Relaxed structures from a DFT study of these cases:
- the H-P pair (interstitial H and P on Cu's site) in Cu (Fm-3m); 108-site supercell
- interstitial H in Cu (Fm-3m); 108-site supercell
- P on Cu's site in Cu (Fm-3m); 108-site supercell

They can include metastable forms, forms that only their symmetry keeps from distorting, and reference structures, such as a clean host or a free molecule. Many lattices were held, and may come from another functional. Learned potentials proposed many of the starting structures, and made any amorphous part.

A supercell with interstitial H and P in place of Cu (107 Cu, 1 H and 1 P atoms), relaxed in r2SCAN:
109
Lattice="0 0 10.7158 10.7158 0 0 0 10.7158 0" pbc="T T T"
Cu 5.358 1.775 0.002
Cu 3.592 3.572 0.003
Cu 7.124 3.572 0.003
Cu 5.358 5.369 0.002
Cu 0 7.164 0.003
Cu 1.797 8.93 0.002
Cu 5.358 8.93 0.002
Cu 8.919 8.93 0.002
Cu 0 10.696 0.003
Cu 1.787 0.007 1.784
Cu 8.928 0.007 1.784
Cu 0 1.755 1.824
Cu 3.565 1.785 1.784
Cu 7.151 1.785 1.784
Cu 1.817 3.572 1.824
Cu 5.358 3.572 1.796
Cu 8.899 3.572 1.824
Cu 0 5.389 1.824
Cu 3.565 5.359 1.784
Cu 7.151 5.359 1.784
Cu 1.787 7.137 1.784
Cu 5.358 7.146 1.779
Cu 8.928 7.137 1.784
Cu 0 8.93 1.796
Cu 3.574 8.93 1.779
Cu 7.142 8.93 1.779
Cu 5.358 10.714 1.779
H 0 3.572 2.077
Cu 1.807 1.764 3.595
Cu 5.358 1.777 3.566
Cu 8.908 1.764 3.595
Cu 3.584 3.572 3.586
Cu 7.132 3.572 3.586
Cu 1.807 5.379 3.595
Cu 5.358 5.367 3.566
Cu 8.908 5.379 3.595
Cu 0 7.156 3.586
Cu 3.582 7.154 3.566
Cu 7.134 7.154 3.566
Cu 1.795 8.93 3.566
Cu 5.358 8.93 3.561
Cu 8.921 8.93 3.566
Cu 0 10.704 3.586
Cu 3.582 10.706 3.566
Cu 7.134 10.706 3.566
Cu 0 3.572 3.698
Cu 0 1.754 5.377
Cu 3.591 1.772 5.358
Cu 7.125 1.772 5.358
Cu 1.818 3.572 5.377
Cu 5.358 3.572 5.354
Cu 8.897 3.572 5.377
Cu 0 5.39 5.377
Cu 3.591 5.372 5.358
Cu 7.125 5.372 5.358
Cu 1.8 7.163 5.358
Cu 5.358 7.156 5.354
Cu 8.916 7.163 5.358
Cu 0 8.93 5.354
Cu 3.584 8.93 5.354
Cu 7.132 8.93 5.354
Cu 1.8 10.697 5.358
Cu 5.358 10.704 5.354
Cu 8.916 10.697 5.358
Cu 1.806 1.765 7.128
Cu 5.358 1.774 7.144
Cu 8.909 1.765 7.128
Cu 0 3.572 7.092
Cu 3.595 3.572 7.136
Cu 7.121 3.572 7.136
Cu 1.806 5.378 7.128
Cu 5.358 5.37 7.144
Cu 8.909 5.378 7.128
Cu 0 7.167 7.136
Cu 3.584 7.156 7.145
Cu 7.132 7.156 7.145
Cu 1.798 8.93 7.144
Cu 5.358 8.93 7.148
Cu 8.918 8.93 7.144
Cu 0 10.692 7.136
Cu 3.584 10.704 7.145
Cu 7.132 10.704 7.145
Cu 0 1.753 8.869
Cu 3.575 1.78 8.928
Cu 7.141 1.78 8.928
Cu 1.819 3.572 8.869
Cu 5.358 3.572 8.927
Cu 8.897 3.572 8.869
Cu 0 5.391 8.869
Cu 3.575 5.364 8.928
Cu 7.141 5.364 8.928
Cu 1.792 7.147 8.928
Cu 5.358 7.149 8.936
Cu 8.924 7.147 8.928
Cu 0 8.93 8.927
Cu 3.577 8.93 8.936
Cu 7.139 8.93 8.936
Cu 1.792 10.713 8.928
Cu 5.358 10.711 8.936
Cu 8.924 10.713 8.928
P 0 3.572 10.399
Cu 3.563 0.008 10.714
Cu 7.152 0.008 10.714
Cu 1.758 1.813 10.707
Cu 8.957 1.813 10.707
Cu 1.758 5.33 10.707
Cu 8.957 5.33 10.707
Cu 3.563 7.135 10.714
Cu 7.152 7.135 10.714

A supercell with interstitial H and P in place of Cu (107 Cu, 1 H and 1 P atoms), relaxed in r2SCAN:
109
Lattice="0 0 10.7158 10.7158 0 0 0 10.7158 0" pbc="T T T"
Cu 5.388 5.359 -0.001
Cu 1.787 8.959 -0.001
Cu 10.714 1.743 1.788
Cu 3.579 1.779 1.789
Cu 7.14 1.776 1.788
Cu 1.828 3.567 1.791
Cu 5.359 3.57 1.788
Cu 8.887 3.57 1.788
H 10.713 3.569 1.789
Cu 3.577 5.363 1.791
Cu 7.14 5.365 1.799
Cu 10.711 5.4 1.791
Cu 1.791 7.149 1.791
Cu 5.358 7.149 1.789
Cu 8.923 7.151 1.789
Cu 3.577 8.93 1.789
Cu 7.142 8.934 1.789
Cu 10.714 8.931 1.788
Cu 1.793 10.712 1.799
Cu 5.362 10.713 1.789
Cu 8.92 10.712 1.788
Cu 1.798 1.772 3.586
Cu 5.362 1.781 3.577
Cu 8.917 1.773 3.585
Cu 3.579 3.569 3.579
Cu 7.14 3.57 3.581
Cu 10.714 3.57 3.614
Cu 1.796 5.367 3.612
Cu 5.359 5.361 3.576
Cu 8.916 5.37 3.586
Cu 3.579 7.151 3.575
Cu 7.14 7.153 3.578
Cu 10.713 7.151 3.579
Cu 1.789 8.931 3.576
Cu 5.362 8.934 3.577
Cu 8.925 8.934 3.577
Cu 3.581 10.712 3.578
Cu 7.14 10.712 3.578
Cu 10.713 10.712 3.581
Cu 3.581 1.78 5.362
Cu 7.14 1.78 5.361
Cu 10.713 1.776 5.361
Cu 1.793 3.559 5.362
Cu 5.362 3.569 5.36
Cu 8.92 3.57 5.361
Cu 3.589 5.362 5.363
Cu 7.138 5.363 5.363
Cu 10.703 5.365 5.362
Cu 1.79 7.161 5.363
Cu 5.362 7.151 5.36
Cu 8.924 7.153 5.362
Cu 3.579 8.934 5.36
Cu 7.142 8.935 5.359
Cu 10.713 8.934 5.36
Cu 1.791 10.71 5.363
Cu 5.363 10.714 5.359
Cu 8.924 10.712 5.361
Cu 1.789 1.782 7.143
Cu 5.362 1.781 7.14
Cu 8.925 1.781 7.14
Cu 3.577 3.569 7.143
Cu 7.142 3.569 7.14
Cu 10.714 3.57 7.143
Cu 1.787 5.359 7.114
Cu 5.358 5.361 7.144
Cu 8.926 5.361 7.143
Cu 3.577 7.149 7.144
Cu 10.713 7.149 7.143
Cu 7.142 7.151 7.14
Cu 1.789 8.93 7.144
Cu 5.362 8.934 7.14
Cu 8.925 8.934 7.14
Cu 3.579 10.714 7.14
Cu 7.142 10.714 7.139
Cu 10.713 10.713 7.14
Cu 3.579 1.783 8.923
Cu 7.14 1.78 8.921
Cu 10.713 1.779 8.923
Cu 1.791 3.567 8.925
Cu 5.358 3.569 8.924
Cu 8.923 3.569 8.923
Cu 3.58 5.36 8.922
Cu 7.139 5.362 8.913
Cu 10.711 5.363 8.925
Cu 5.358 7.149 8.925
Cu 1.788 7.152 8.922
Cu 8.927 7.151 8.923
Cu 3.577 8.93 8.925
Cu 7.142 8.934 8.923
Cu 10.713 8.93 8.924
Cu 1.79 10.71 8.913
Cu 5.362 10.714 8.923
Cu 8.924 10.712 8.921
Cu 1.796 1.746 10.706
Cu 5.359 1.782 10.712
Cu 8.916 1.772 10.704
Cu 3.577 3.567 10.711
Cu 7.14 3.559 10.709
Cu 10.711 3.567 10.673
P 1.823 5.395 10.678
Cu 8.89 5.367 10.706
Cu 10.711 7.149 10.711
Cu 3.58 7.152 10.714
Cu 7.139 7.161 10.712
Cu 5.358 8.93 10.713
Cu 8.926 8.931 10.712
Cu 3.589 10.71 10.712
Cu 7.138 10.71 10.711
Cu 10.703 10.712 10.709

A supercell with interstitial H and P in place of Cu (107 Cu, 1 H and 1 P atoms), relaxed in r2SCAN:
109
Lattice="0 0 10.7158 10.7158 0 0 0 10.7158 0" pbc="T T T"
Cu 1.787 8.928 0
Cu 8.929 8.928 0
Cu 5.358 0.002 1.79
Cu 0 1.745 1.798
Cu 3.578 1.78 1.788
Cu 7.138 1.78 1.788
H 0 3.566 1.786
Cu 1.826 3.575 1.787
Cu 5.358 3.567 1.79
Cu 8.89 3.575 1.787
Cu 0 5.411 1.788
Cu 3.577 5.362 1.789
Cu 7.139 5.362 1.789
Cu 1.799 7.149 1.793
Cu 5.358 7.147 1.799
Cu 8.917 7.149 1.793
Cu 0 8.931 1.789
Cu 3.575 8.933 1.789
Cu 7.141 8.933 1.789
Cu 1.794 10.712 1.788
Cu 8.922 10.712 1.788
Cu 3.579 0 3.578
Cu 7.137 0 3.578
Cu 1.801 1.777 3.585
Cu 5.358 1.784 3.577
Cu 8.915 1.777 3.585
Cu 0 3.572 3.611
Cu 3.578 3.57 3.581
Cu 7.138 3.57 3.581
Cu 1.8 5.368 3.584
Cu 5.358 5.357 3.579
Cu 8.916 5.368 3.584
Cu 3.578 7.149 3.578
Cu 7.137 7.149 3.578
Cu 0 7.15 3.608
Cu 1.791 8.934 3.575
Cu 5.358 8.935 3.578
Cu 8.924 8.934 3.575
Cu 0 10.713 3.578
Cu 1.793 -0.001 5.361
Cu 5.358 0.002 5.36
Cu 8.923 -0.001 5.361
Cu 0 1.779 5.36
Cu 3.579 1.784 5.361
Cu 7.136 1.784 5.361
Cu 1.795 3.57 5.36
Cu 5.358 3.568 5.36
Cu 8.921 3.57 5.36
Cu 0 5.353 5.362
Cu 3.58 5.359 5.363
Cu 7.136 5.359 5.363
Cu 1.802 7.15 5.363
Cu 5.358 7.147 5.363
Cu 8.914 7.15 5.363
Cu 0 8.943 5.361
Cu 3.578 8.934 5.361
Cu 7.138 8.934 5.361
Cu 3.577 0.001 7.14
Cu 7.138 0.001 7.14
Cu 1.792 1.782 7.139
Cu 5.358 1.783 7.138
Cu 8.924 1.782 7.139
Cu 0 3.57 7.141
Cu 3.577 3.567 7.14
Cu 7.138 3.567 7.14
Cu 1.791 5.357 7.143
Cu 5.358 5.355 7.143
Cu 8.924 5.357 7.143
Cu 0 7.147 7.114
Cu 3.575 7.146 7.145
Cu 7.141 7.146 7.145
Cu 1.791 8.933 7.144
Cu 5.358 8.933 7.141
Cu 8.925 8.933 7.144
Cu 0 10.714 7.141
Cu 5.358 0 8.923
Cu 0 1.778 8.911
Cu 3.579 1.781 8.921
Cu 7.136 1.781 8.921
Cu 1.795 3.571 8.923
Cu 5.358 3.566 8.923
Cu 8.921 3.571 8.923
Cu 0 5.358 8.921
Cu 3.575 5.357 8.924
Cu 7.141 5.357 8.924
Cu 1.791 7.147 8.923
Cu 5.358 7.145 8.917
Cu 8.925 7.147 8.923
Cu 0 8.934 8.923
Cu 3.573 8.931 8.926
Cu 7.142 8.931 8.926
Cu 1.792 10.71 8.923
Cu 8.924 10.71 8.923
Cu 0 0.027 10.709
Cu 1.81 1.773 10.704
Cu 5.358 1.782 10.713
Cu 8.905 1.773 10.704
Cu 0 3.538 10.674
Cu 3.576 3.57 10.708
Cu 7.14 3.57 10.708
Cu 5.358 5.346 10.713
Cu 1.798 5.367 10.706
Cu 8.918 5.367 10.706
P 0 7.143 10.697
Cu 3.605 7.148 10.714
Cu 7.111 7.148 10.714
Cu 5.358 8.942 10.715
Cu 3.576 10.71 10.712
Cu 7.14 10.71 10.712

A supercell with interstitial H and P in place of Cu (107 Cu, 1 H and 1 P atoms), relaxed in r2SCAN:
109
Lattice="0 0 10.7158 10.7158 0 0 0 10.7158 0" pbc="T T T"
Cu 1.742 1.728 0.046
Cu 5.376 1.765 0.006
Cu 8.919 1.783 0.003
Cu 7.109 3.575 0.003
P 10.669 3.594 0.023
Cu 1.783 5.371 0.006
Cu 5.375 5.387 0.004
Cu 8.92 5.365 0.003
Cu 3.574 7.144 0.004
Cu 7.148 7.148 0.004
Cu 10.711 7.175 0.002
Cu 1.796 8.927 0.002
Cu 5.363 8.923 0.004
Cu 8.917 8.927 0.002
Cu 3.581 10.696 0.005
Cu 7.148 10.708 0.003
Cu 10.705 10.676 0
Cu 3.66 3.627 0.055
Cu 3.578 1.779 1.803
Cu 7.145 1.781 1.796
Cu 10.705 1.783 1.795
Cu 1.783 3.578 1.799
Cu 5.375 3.576 1.815
Cu 8.92 3.575 1.793
Cu 3.574 5.375 1.803
Cu 7.147 5.369 1.797
Cu 10.712 5.364 1.792
Cu 1.785 7.147 1.793
Cu 8.927 7.147 1.793
Cu 5.361 7.153 1.797
Cu 3.576 8.926 1.796
Cu 7.142 8.93 1.794
Cu 10.712 8.927 1.802
Cu 1.787 10.703 1.799
Cu 5.359 10.71 1.793
Cu 8.924 10.714 1.791
Cu 1.785 1.782 3.571
Cu 5.361 1.782 3.581
Cu 8.926 1.784 3.571
Cu 3.574 3.576 3.572
Cu 7.148 3.576 3.576
Cu 10.711 3.574 3.603
Cu 1.785 5.365 3.575
Cu 5.361 5.369 3.581
Cu 8.927 5.365 3.575
Cu 10.713 7.146 3.574
Cu 3.575 7.151 3.579
Cu 7.143 7.152 3.58
Cu 1.787 8.927 3.577
Cu 5.36 8.931 3.579
Cu 8.926 8.93 3.577
Cu 3.576 10.709 3.579
Cu 7.142 10.711 3.577
Cu 10.711 10.711 3.573
Cu 3.576 1.78 5.356
Cu 7.145 1.782 5.354
Cu 10.709 1.771 5.352
Cu 1.796 3.574 5.355
Cu 5.363 3.576 5.351
Cu 8.917 3.574 5.355
Cu 3.576 5.368 5.354
Cu 7.142 5.366 5.359
Cu 10.712 5.374 5.355
Cu 1.787 7.149 5.355
Cu 8.926 7.149 5.358
Cu 5.36 7.151 5.359
Cu 3.576 8.927 5.355
Cu 7.143 8.93 5.358
Cu 10.712 8.929 5.357
Cu 1.785 10.707 5.351
Cu 5.363 10.708 5.355
Cu 8.926 10.711 5.357
Cu 1.778 1.775 7.126
Cu 5.372 1.78 7.125
Cu 8.923 1.783 7.141
Cu 3.581 3.577 7.124
Cu 7.148 3.575 7.136
Cu 10.705 3.572 7.104
Cu 1.787 5.371 7.131
Cu 5.359 5.365 7.138
Cu 8.924 5.363 7.142
Cu 7.142 7.149 7.139
Cu 10.711 7.145 7.14
Cu 3.576 7.151 7.137
Cu 1.785 8.923 7.135
Cu 5.363 8.926 7.137
Cu 8.926 8.928 7.139
Cu 3.575 10.698 7.126
Cu 7.145 10.708 7.136
Cu 10.712 10.713 7.141
Cu 3.623 1.726 8.87
Cu 7.143 1.78 8.924
Cu 10.698 1.782 8.926
Cu 1.742 3.618 8.872
Cu 5.376 3.578 8.909
Cu 8.919 3.575 8.927
Cu 3.578 5.375 8.923
Cu 7.145 5.367 8.925
Cu 10.705 5.367 8.926
Cu 1.785 7.143 8.926
Cu 8.926 7.143 8.928
Cu 5.361 7.153 8.926
Cu 3.576 8.928 8.924
Cu 7.145 8.926 8.925
Cu 10.709 8.923 8.915
Cu 1.778 10.698 8.919
Cu 5.372 10.697 8.924
Cu 8.923 10.713 8.927
H 2.71 2.68 9.824
